Relaxed structures from a DFT study of Y on C's site in SiC (P63mc); 4H polytype, quasi-cubic (k) C site, Y relaxed off the site

They can include metastable forms, forms that only their symmetry keeps from distorting, and reference structures, such as a clean host or a free molecule. Many lattices were held, and may come from another functional.

A supercell with the defect (35 C, 36 Si and 1 Y atoms, charge +2, net moment 1 μB), relaxed in r2SCAN:
72
Lattice="9.228 0 0 4.614 7.9917 0 0 0 10.0714" pbc="T T T"
Si 4.622 2.669 0.029
Si 10.752 2.664 0.015
Si 7.683 7.979 0.016
Y 13.358 7.715 1.094
C 3.117 0.024 1.894
C 7.714 2.638 1.882
C 1.581 2.687 1.893
C 4.642 2.68 1.904
C 9.228 5.328 1.872
C 6.141 5.36 1.881
C 12.309 5.358 1.892
C 10.794 7.982 1.89
Si 3.108 1.794 2.523
Si 6.169 1.779 2.532
Si 7.691 4.441 2.495
Si 10.764 4.444 2.502
Si 4.625 4.453 2.533
Si 9.231 7.1 2.502
Si 9.308 1.826 2.619
Si 6.233 7.147 2.618
Si 12.042 6.953 2.894
C 3.079 1.778 4.416
C 6.154 1.765 4.423
C 4.606 4.447 4.423
C 7.687 4.439 4.378
C 10.754 4.433 4.394
C 9.217 7.097 4.394
C 9.232 1.788 4.489
C 6.163 7.101 4.489
C 12.243 7.068 4.664
Si -0.001 -0.001 5.033
Si 3.094 0.005 5.033
Si 1.551 2.677 5.033
Si 4.615 2.664 5.038
Si 7.681 2.685 5.019
Si 6.165 5.31 5.02
Si 9.218 5.322 5.017
Si 6.08 0.009 5.09
Si 3.048 5.261 5.09
C 4.614 2.664 6.934
C 7.681 2.702 6.892
C 10.779 2.699 6.91
C 6.18 5.301 6.893
C 9.223 5.325 6.908
C 12.273 5.281 6.939
C 7.728 7.986 6.909
C 10.711 7.989 6.939
C 0.006 0.003 7.01
Si 1.686 0.973 7.473
Si 7.552 0.972 7.458
Si 9.227 3.559 7.549
Si 4.617 6.054 7.458
Si 7.696 6.211 7.549
Si 4.605 0.904 7.587
Si 3.086 3.537 7.587
Si 6.149 3.549 7.563
Si 10.747 6.205 7.551
Si 0.037 0.022 8.892
C 7.647 0.912 9.322
C 4.612 6.166 9.323
C 1.564 0.902 9.392
C 9.23 3.548 9.438
C 7.688 6.219 9.438
C 10.749 6.206 9.433
C 4.598 0.895 9.472
C 3.075 3.534 9.472
C 6.155 3.553 9.454
Si 12.268 5.305 10.044
Si 10.728 7.972 10.044
Si 7.701 2.674 10.06
Si 6.165 5.332 10.06
Si 9.217 5.321 10.067

A supercell with the defect (127 C, 128 Si and 1 Y atoms, charge +2, net moment 1 μB), relaxed in r2SCAN:
256
Lattice="12.304 0 0 6.152 10.6556 0 0 0 20.1428" pbc="T T T"
Si 4.619 2.667 0.006
Si 7.694 2.668 0.008
Si 13.839 2.677 0.004
Si 6.158 5.328 0.008
Si 9.234 5.331 0.007
Si 12.303 5.33 0.002
Si 15.374 5.322 0.006
Si 10.768 7.99 0.002
Si 13.824 7.981 -0.001
Si 9.238 10.646 0.004
Si 12.297 10.653 0.006
Y 17.96 10.367 1.09
C 3.125 0.024 1.888
C 6.163 0.006 1.889
C 10.786 2.632 1.879
C 1.582 2.694 1.888
C 4.636 2.677 1.889
C 7.707 2.662 1.892
C 3.086 5.333 1.888
C 6.159 5.343 1.892
C 9.233 5.331 1.888
C 12.307 5.322 1.887
C 7.671 8.025 1.879
C 10.762 7.998 1.887
C 13.836 7.988 1.886
C 16.907 8.003 1.884
C 15.386 10.641 1.883
Si 3.108 1.795 2.529
Si 6.165 1.782 2.528
Si 9.24 1.774 2.542
Si 4.625 4.448 2.528
Si 7.698 4.445 2.526
Si 10.771 4.431 2.52
Si 13.856 4.454 2.529
Si 6.156 7.116 2.542
Si 9.223 7.114 2.52
Si 12.295 7.099 2.525
Si 15.366 7.091 2.523
Si 10.785 9.773 2.53
Si 13.825 9.762 2.523
Si 12.389 1.823 2.619
Si 7.775 9.818 2.619
Si 16.633 9.603 2.893
C 3.081 1.779 4.422
C 6.156 1.778 4.418
C 9.234 1.763 4.433
C 4.617 4.443 4.418
C 7.691 4.441 4.416
C 10.765 4.433 4.411
C 13.843 4.437 4.419
C 6.143 7.116 4.433
C 9.221 7.107 4.411
C 12.3 7.102 4.414
C 15.377 7.095 4.422
C 10.764 9.772 4.419
C 13.833 9.77 4.422
C 12.311 1.787 4.481
C 7.702 9.769 4.481
C 16.858 9.733 4.653
Si 4.618 2.667 5.048
Si 7.689 2.666 5.049
Si 6.152 5.326 5.049
Si 9.227 5.328 5.04
Si 12.302 5.324 5.042
Si 10.761 7.993 5.042
Si 13.834 7.988 5.048
Si 0 0.001 5.087
Si 3.087 0.009 5.072
Si 6.143 0.005 5.05
Si 9.173 0.012 5.137
Si 1.551 2.669 5.072
Si 10.764 2.668 5.066
Si 3.075 5.318 5.05
Si 4.597 7.938 5.137
Si 7.692 7.988 5.066
C 3.078 0.004 6.947
C 6.147 0.003 6.935
C 1.543 2.664 6.947
C 4.615 2.664 6.933
C 7.688 2.664 6.934
C 10.761 2.664 6.944
C 3.076 5.323 6.935
C 6.151 5.326 6.934
C 9.226 5.327 6.926
C 12.302 5.325 6.926
C 7.687 7.987 6.944
C 10.762 7.991 6.926
C 13.84 7.99 6.931
C 9.203 0.009 6.99
C 4.61 7.966 6.99
C 18.453 10.654 6.963
Si 1.538 0.888 7.578
Si 4.612 0.89 7.57
Si 7.672 0.896 7.589
Si 10.76 0.89 7.584
Si 3.077 3.549 7.57
Si 6.151 3.551 7.563
Si 9.223 3.552 7.566
Si 12.302 3.551 7.565
Si 4.612 6.195 7.589
Si 7.688 6.211 7.566
Si 10.763 6.214 7.556
Si 13.839 6.211 7.559
Si 6.151 8.873 7.584
Si 9.226 8.878 7.565
Si 12.299 8.879 7.559
Si 15.37 8.874 7.585
C 10.762 6.213 9.447
C 13.84 6.212 9.45
C 12.3 8.879 9.45
C 1.536 0.886 9.465
C 4.61 0.887 9.459
C 7.68 0.89 9.471
C 10.762 0.887 9.469
C 3.074 3.548 9.459
C 6.149 3.55 9.454
C 9.223 3.55 9.456
C 12.301 3.55 9.455
C 4.611 6.205 9.471
C 7.686 6.212 9.456
C 6.149 8.876 9.469
C 9.225 8.877 9.455
C 15.374 8.875 9.468
Si 6.146 -0.001 10.076
Si 9.222 -0.001 10.08
Si 4.614 2.663 10.075
Si 7.685 2.666 10.078
Si 10.764 2.665 10.075
Si 13.84 2.663 10.075
Si 3.072 5.323 10.076
Si 6.152 5.322 10.078
Si 9.226 5.326 10.069
Si 12.301 5.328 10.067
Si 4.611 7.987 10.08
Si 7.69 7.989 10.075
Si 10.765 7.989 10.067
Si 13.835 7.988 10.072
Si 6.15 10.654 10.079
Si 9.227 10.654 10.075
C 0 0 11.967
C 6.15 0 11.96
C 9.227 -0.001 11.967
C 4.615 2.665 11.962
C 7.688 2.666 11.963
C 10.766 2.666 11.964
C 13.841 2.665 11.964
C 3.075 5.326 11.96
C 6.153 5.325 11.963
C 9.227 5.327 11.955
C 12.303 5.33 11.953
C 4.613 7.991 11.967
C 7.692 7.991 11.964
C 10.767 7.99 11.953
C 13.838 7.989 11.956
C 9.228 10.654 11.964
Si 3.08 1.779 12.579
Si 6.153 1.776 12.585
Si 9.225 1.78 12.579
Si 12.305 1.777 12.581
Si 4.615 4.44 12.585
Si 7.692 4.441 12.586
Si 10.767 4.447 12.575
Si 13.841 4.446 12.577
Si 6.154 7.1 12.579
Si 9.235 7.102 12.575
Si 12.303 7.103 12.579
Si 15.374 7.101 12.576
Si 7.691 9.768 12.581
Si 10.77 9.764 12.577
Si 13.837 9.764 12.576
Si 16.92 9.769 12.582
C 3.083 1.781 14.475
C 6.155 1.777 14.482
C 9.228 1.781 14.474
C 12.308 1.78 14.49
C 4.616 4.443 14.482
C 7.695 4.443 14.482
C 10.77 4.453 14.466
C 13.843 4.451 14.47
C 6.156 7.102 14.473
C 9.241 7.102 14.466
C 12.305 7.105 14.475
C 15.373 7.102 14.467
C 7.695 9.77 14.49
C 10.776 9.763 14.47
C 13.837 9.763 14.467
C 16.924 9.772 14.492
Si 0.007 0.005 15.069
Si 3.099 0 15.068
Si 6.154 0 15.091
Si 9.21 -0.001 15.062
Si 1.549 2.684 15.068
Si 4.62 2.668 15.098
Si 7.689 2.668 15.096
Si 10.761 2.686 15.064
Si 3.077 5.33 15.091
Si 6.155 5.326 15.096
Si 9.231 5.33 15.092
Si 12.305 5.334 15.092
Si 7.706 7.977 15.064
Si 10.772 7.99 15.092
Si 13.837 7.989 15.089
Si 16.908 7.977 15.062
C 10.76 2.707 16.947
C 7.724 7.965 16.947
C 16.891 7.966 16.945
C 15.344 10.645 16.945
C 4.62 2.667 16.992
C 7.691 2.667 16.99
C 13.856 2.708 16.955
C 6.155 5.327 16.989
C 9.234 5.332 16.985
C 12.305 5.333 16.985
C 15.379 5.333 16.985
C 10.771 7.991 16.985
C 13.837 7.989 16.98
C 9.273 10.647 16.955
C 12.307 10.652 16.985
C 0.012 0.007 17.057
Si 1.697 0.98 17.524
Si 10.627 0.973 17.506
Si 6.156 8.716 17.506
Si 4.641 0.894 17.621
Si 7.669 0.894 17.612
Si 3.095 3.572 17.621
Si 6.155 3.553 17.626
Si 9.216 3.57 17.617
Si 12.306 3.567 17.609
Si 4.609 6.194 17.611
Si 7.7 6.196 17.617
Si 10.769 6.217 17.622
Si 13.84 6.216 17.62
Si 9.242 8.874 17.609
Si 12.303 8.878 17.62
Si 15.365 8.871 17.592
Si 0.04 0.022 18.955
C 1.57 0.906 19.446
C 10.72 0.91 19.376
C 6.149 8.827 19.375
C 4.612 0.888 19.515
C 7.678 0.891 19.512
C 3.076 3.549 19.515
C 12.307 3.549 19.504
C 6.156 3.554 19.521
C 9.231 3.552 19.513
C 4.611 6.203 19.511
C 7.692 6.217 19.513
C 10.766 6.215 19.516
C 13.84 6.21 19.514
C 9.227 8.882 19.504
C 12.298 8.88 19.514
C 15.36 8.868 19.488
Si 10.774 2.678 20.125
Si 7.706 7.991 20.125
Si 16.877 7.964 20.103
Si 15.337 10.634 20.103

A supercell with the defect (35 C, 36 Si and 1 Y atoms, charge +2, net moment 1 μB), relaxed in HSE06 with r2SCAN's correction to the forces for the k-mesh:
72
Lattice="9.2062 0 0 4.6031 7.9728 0 0 0 10.0483" pbc="T T T"
Si 4.608 2.66 0.031
Si 10.723 2.655 0.017
Si 7.66 7.958 0.018
Y 13.323 7.694 1.091
C 3.111 0.024 1.891
C 7.699 2.63 1.879
C 1.578 2.68 1.89
C 4.633 2.674 1.902
C 6.126 5.35 1.878
C 9.208 5.316 1.868
C 12.282 5.35 1.888
C 10.775 7.961 1.886
Si 3.104 1.792 2.519
Si 6.16 1.776 2.528
Si 4.617 4.447 2.528
Si 7.676 4.433 2.488
Si 10.743 4.437 2.496
Si 9.215 7.086 2.495
Si 9.29 1.821 2.614
Si 6.219 7.134 2.614
Si 12.023 6.942 2.895
C 3.079 1.78 4.407
C 6.146 1.766 4.414
C 4.601 4.443 4.414
C 7.675 4.435 4.367
C 10.735 4.429 4.383
C 9.202 7.086 4.383
C 9.216 1.788 4.481
C 6.154 7.091 4.481
C 12.219 7.057 4.663
Si 0.001 0.002 5.025
Si 3.09 0.008 5.021
Si 1.551 2.674 5.022
Si 4.607 2.662 5.027
Si 7.666 2.682 5.007
Si 6.154 5.301 5.008
Si 9.2 5.313 5.005
Si 6.067 0.012 5.08
Si 3.042 5.25 5.08
C 4.605 2.658 6.92
C 7.664 2.696 6.877
C 10.755 2.694 6.895
C 6.167 5.289 6.878
C 9.202 5.312 6.892
C 12.244 5.267 6.926
C 7.711 7.966 6.895
C 10.684 7.969 6.926
C 0.007 0.003 6.996
Si 7.531 0.967 7.439
Si 4.603 6.037 7.439
Si 1.68 0.968 7.455
Si 6.132 3.539 7.547
Si 9.204 3.549 7.533
Si 7.676 6.194 7.533
Si 10.719 6.188 7.535
Si 4.591 0.9 7.573
Si 3.077 3.525 7.573
Si 0.031 0.018 8.872
C 7.624 0.901 9.303
C 4.593 6.15 9.304
C 1.55 0.893 9.374
C 6.134 3.539 9.434
C 9.202 3.534 9.417
C 7.663 6.199 9.417
C 10.717 6.185 9.412
C 4.58 0.888 9.453
C 3.061 3.52 9.453
Si 7.68 2.664 10.038
Si 6.147 5.318 10.038
Si 9.191 5.306 10.044
Si 12.235 5.291 10.022
Si 10.7 7.95 10.022

A supercell with the defect (35 C, 36 Si and 1 Y atoms, charge +2, net moment 1 μB), relaxed in PBEsol with r2SCAN's correction to the forces for the k-mesh:
72
Lattice="9.2371 0 0 4.6185 7.9995 0 0 0 10.0796" pbc="T T T"
Si 4.624 2.669 0.033
Si 10.759 2.663 0.018
Si 7.685 7.984 0.019
Y 13.356 7.711 1.097
C 3.12 0.025 1.898
C 7.725 2.639 1.885
C 1.583 2.687 1.896
C 4.649 2.683 1.908
C 9.238 5.333 1.873
C 6.146 5.369 1.885
C 12.325 5.369 1.89
C 10.814 7.99 1.888
Si 3.116 1.798 2.527
Si 6.181 1.782 2.535
Si 7.702 4.448 2.496
Si 4.633 4.462 2.536
Si 10.779 4.452 2.503
Si 9.246 7.109 2.503
Si 9.319 1.827 2.619
Si 6.239 7.157 2.619
Si 12.033 6.949 2.908
C 3.09 1.786 4.421
C 6.167 1.773 4.427
C 10.772 4.444 4.395
C 4.617 4.458 4.428
C 7.702 4.45 4.379
C 9.234 7.11 4.395
C 9.247 1.795 4.493
C 6.174 7.116 4.493
C 12.263 7.083 4.68
Si 0.003 0.004 5.042
Si 3.101 0.009 5.036
Si 1.557 2.684 5.036
Si 4.623 2.671 5.043
Si 7.692 2.692 5.022
Si 6.175 5.319 5.023
Si 9.231 5.332 5.02
Si 6.086 0.014 5.097
Si 3.054 5.267 5.096
C 4.621 2.667 6.941
C 7.69 2.707 6.898
C 10.791 2.705 6.916
C 6.191 5.306 6.899
C 9.234 5.33 6.913
C 12.285 5.285 6.949
C 7.74 7.991 6.915
C 10.72 7.995 6.949
C 0.009 0.004 7.015
Si 1.687 0.972 7.477
Si 7.56 0.97 7.461
Si 4.621 6.059 7.461
Si 4.607 0.904 7.598
Si 3.089 3.537 7.598
Si 6.153 3.551 7.572
Si 9.235 3.561 7.557
Si 7.703 6.215 7.557
Si 10.756 6.209 7.558
Si 0.034 0.02 8.904
C 7.651 0.905 9.335
C 4.608 6.171 9.336
C 1.559 0.897 9.406
C 9.233 3.546 9.447
C 7.688 6.221 9.447
C 10.752 6.206 9.441
C 4.595 0.892 9.485
C 3.072 3.531 9.484
C 6.155 3.552 9.466
Si 7.706 2.671 10.07
Si 6.166 5.337 10.07
Si 9.222 5.324 10.075
Si 12.277 5.31 10.052
Si 10.738 7.977 10.051
